Relaxed structures from a DFT study of Hf(OiPr)4 adsorbed on Si(100)-(2×1), with one Cl on each dimer atom

They can include metastable forms and reference structures, such as a clean host or a free molecule. Learned potentials proposed many of the starting structures, and made any amorphous part.

A slab (C12Cl16H60HfO4Si112), relaxed in r2SCAN+rVV10 with the first 64 atoms held:
205
Lattice="15.3747 0 0 0 15.3747 0 0 0 35" pbc="T T F"
H 1.139 0 5.004
H 2.705 0 5.004
H 4.983 0 5.004
H 6.548 0 5.004
H 8.826 0 5.004
H 10.392 0 5.004
H 12.67 0 5.004
H 14.236 0 5.004
H 1.137 3.844 5
H 2.707 3.844 5
H 4.981 3.844 5
H 6.55 3.844 5
H 8.824 3.844 5
H 10.394 3.844 5
H 12.668 3.844 5
H 14.238 3.844 5
H 1.139 7.687 5.004
H 2.705 7.687 5.004
H 4.983 7.687 5.004
H 6.548 7.687 5.004
H 8.826 7.687 5.004
H 10.392 7.687 5.004
H 12.67 7.687 5.004
H 14.236 7.687 5.004
H 1.137 11.531 5
H 2.707 11.531 5
H 4.981 11.531 5
H 6.55 11.531 5
H 8.824 11.531 5
H 10.394 11.531 5
H 12.668 11.531 5
H 14.238 11.531 5
Si 0 0 5.927
Si 3.844 0 5.927
Si 7.687 0 5.927
Si 11.531 0 5.927
Si 0 3.844 5.927
Si 3.844 3.844 5.927
Si 7.687 3.844 5.927
Si 11.531 3.844 5.927
Si 0 7.687 5.927
Si 3.844 7.687 5.927
Si 7.687 7.687 5.927
Si 11.531 7.687 5.927
Si 0 11.531 5.927
Si 3.844 11.531 5.927
Si 7.687 11.531 5.927
Si 11.531 11.531 5.927
Si 0 1.922 7.286
Si 3.844 1.922 7.286
Si 7.687 1.922 7.286
Si 11.531 1.922 7.286
Si 0 5.766 7.286
Si 3.844 5.766 7.286
Si 7.687 5.766 7.286
Si 11.531 5.766 7.286
Si 0 9.609 7.286
Si 3.844 9.609 7.286
Si 7.687 9.609 7.286
Si 11.531 9.609 7.286
Si 0 13.453 7.286
Si 3.844 13.453 7.286
Si 7.687 13.453 7.286
Si 11.531 13.453 7.286
Si 9.608 1.964 8.637
Si 13.451 1.963 8.629
Si 9.608 5.733 8.642
Si 13.454 5.738 8.642
Si 1.925 9.636 8.646
Si 5.762 9.639 8.645
Si 9.611 9.637 8.633
Si 13.453 9.631 8.637
Si 1.926 13.436 8.647
Si 9.609 13.431 8.634
Si 13.451 13.41 8.629
Si 1.93 1.951 8.656
Si 5.76 1.951 8.655
Si 1.927 5.722 8.653
Si 5.762 5.723 8.655
Si 5.762 13.436 8.652
Si 9.599 0.014 9.907
Si 13.444 0 9.873
Si 1.925 7.678 9.926
Si 5.764 7.684 9.925
Si 9.618 7.687 9.914
Si 13.46 7.687 9.929
Si 1.942 0.005 9.953
Si 5.746 0.009 9.956
Si 9.622 11.532 10.047
Si 1.944 3.833 10.111
Si 5.754 3.831 10.111
Si 9.598 3.847 10.085
Si 13.457 3.848 10.071
Si 1.915 11.539 10.067
Si 5.756 11.537 10.072
Si 13.454 11.518 10.062
Si 7.689 0.032 11.244
Si 11.534 -0.001 11.196
Si 15.346 0 11.194
Si 7.698 7.693 11.231
Si 11.534 7.688 11.245
Si 3.848 0.011 11.338
Si 0.007 7.686 11.257
Si 3.844 7.672 11.255
Si 7.705 11.539 11.425
Si 0 3.836 11.474
Si 7.68 3.834 11.502
Si 11.531 3.846 11.461
Si 11.534 11.52 11.452
Si 15.367 11.525 11.459
Si 3.827 11.56 11.47
Si 3.856 3.799 11.562
Si 11.536 1.817 12.675
Si 15.361 1.803 12.685
Si 0.003 5.848 12.732
Si 7.69 5.873 12.725
Si 11.536 5.856 12.723
Si 0.004 9.524 12.736
Si 3.816 9.54 12.688
Si 7.718 9.545 12.684
Si 11.533 9.518 12.727
Si 7.708 13.544 12.663
Si 11.539 13.544 12.666
Si 15.349 13.555 12.661
Si 7.673 1.824 12.784
Si 3.86 5.854 12.773
Si 3.821 13.531 12.802
Si 3.857 1.794 12.905
Si 9.642 1.179 13.902
Si 13.437 1.202 13.901
Si 1.92 6.482 13.947
Si 9.614 6.479 13.933
Si 13.455 6.477 13.941
Si 5.792 6.607 13.917
Si 1.928 8.895 13.946
Si 9.609 8.9 13.938
Si 13.455 8.898 13.94
Si 5.766 9.002 13.85
Si 5.82 14.105 13.928
Si 9.628 14.14 13.882
Si 13.439 14.164 13.898
Si 1.832 1.181 14.003
Si 1.839 14.104 13.968
Si 5.826 1.128 14.117
H 6.459 3.52 15.208
H 4.025 3.398 15.32
Cl 1.5 12.94 15.644
O 6.078 1.546 15.726
Cl 13.349 1.9 15.837
Cl 1.413 2.166 15.77
Cl 5.755 9.739 15.773
Cl 6.206 13.201 15.782
Cl 9.71 13.379 15.794
Cl 13.377 13.474 15.838
Cl 9.79 1.826 15.852
Cl 9.613 5.734 15.858
Cl 1.907 5.83 15.904
Cl 13.447 5.776 15.878
Cl 1.971 9.498 15.915
Cl 9.585 9.587 15.88
Cl 13.455 9.602 15.877
Cl 5.941 6.314 15.957
C 6.025 2.994 16.072
Cl 3.676 15.23 16.138
C 4.573 3.368 16.266
H 4.486 4.349 16.726
H 4.089 2.642 16.916
H 7.877 2.827 17.154
C 6.885 3.247 17.286
H 6.98 4.325 17.422
H 4.114 11.654 17.547
Hf 5.628 15.349 17.7
O 7.54 0.059 17.903
H 9.552 15.177 17.976
H 6.43 2.828 18.182
H 5.644 11.271 18.358
C 4.592 11.512 18.519
H 8.421 13.028 18.539
H 2.539 13.373 18.592
O 5.151 13.828 18.716
C 8.698 15.166 18.665
O 4.919 1.328 18.856
H 4.116 10.667 19.02
H 3.381 3.471 19.143
H 8.964 1.863 19.215
C 8.595 13.79 19.302
C 4.459 12.775 19.352
C 3.007 13.172 19.558
C 8.888 0.889 19.699
H 3.113 1.094 19.781
H 9.514 13.541 19.837
C 4.075 1.594 19.962
H 7.761 13.763 20.008
C 3.841 3.092 20.057
H 2.456 12.37 20.053
H 4.79 3.61 20.208
H 2.935 14.07 20.172
H 9.796 0.72 20.28
H 4.938 12.616 20.328
H 8.035 0.909 20.382
H 3.182 3.324 20.896
H 4.907 15.339 21.105
C 4.702 1.03 21.225
H 5.644 1.542 21.433
H 4.038 1.164 22.08

The free adsorbate (C12H28HfO4), relaxed in r2SCAN+rVV10:
45
C12H28HfO4
Hf 0.122 0.276 -0.518
C 3.242 2.608 -0.49
C 3.125 1.322 -1.292
C 4.052 0.237 -0.768
O 1.797 0.865 -1.264
H 4.258 3.004 -0.529
H 2.984 2.417 0.555
H 2.559 3.364 -0.881
H 3.382 1.532 -2.34
H 3.813 0.02 0.277
H 5.096 0.551 -0.825
H 3.931 -0.679 -1.347
C -3.527 0.469 -1.598
C -2.614 1.683 -1.65
C -3.119 2.815 -0.77
O -1.316 1.323 -1.25
H -3.126 -0.337 -2.214
H -4.529 0.715 -1.955
H -3.606 0.108 -0.569
H -2.557 2.04 -2.688
H -2.434 3.663 -0.811
H -3.187 2.478 0.267
H -4.107 3.149 -1.093
C -1.465 1.288 2.933
C -0.181 0.495 2.748
C -0.311 -0.932 3.252
O 0.177 0.484 1.389
H -2.283 0.798 2.398
H -1.35 2.297 2.536
H -1.734 1.356 3.989
H 0.627 0.996 3.299
H -1.107 -1.447 2.709
H 0.62 -1.478 3.095
H -0.55 -0.95 4.318
C -0.567 -3.723 0.048
C -0.029 -2.954 -1.148
C 1.43 -3.276 -1.427
O -0.177 -1.575 -0.924
H -1.609 -3.458 0.233
H 0.015 -3.476 0.939
H -0.506 -4.799 -0.121
H -0.626 -3.214 -2.034
H 1.792 -2.692 -2.275
H 1.562 -4.336 -1.652
H 2.038 -3.028 -0.553
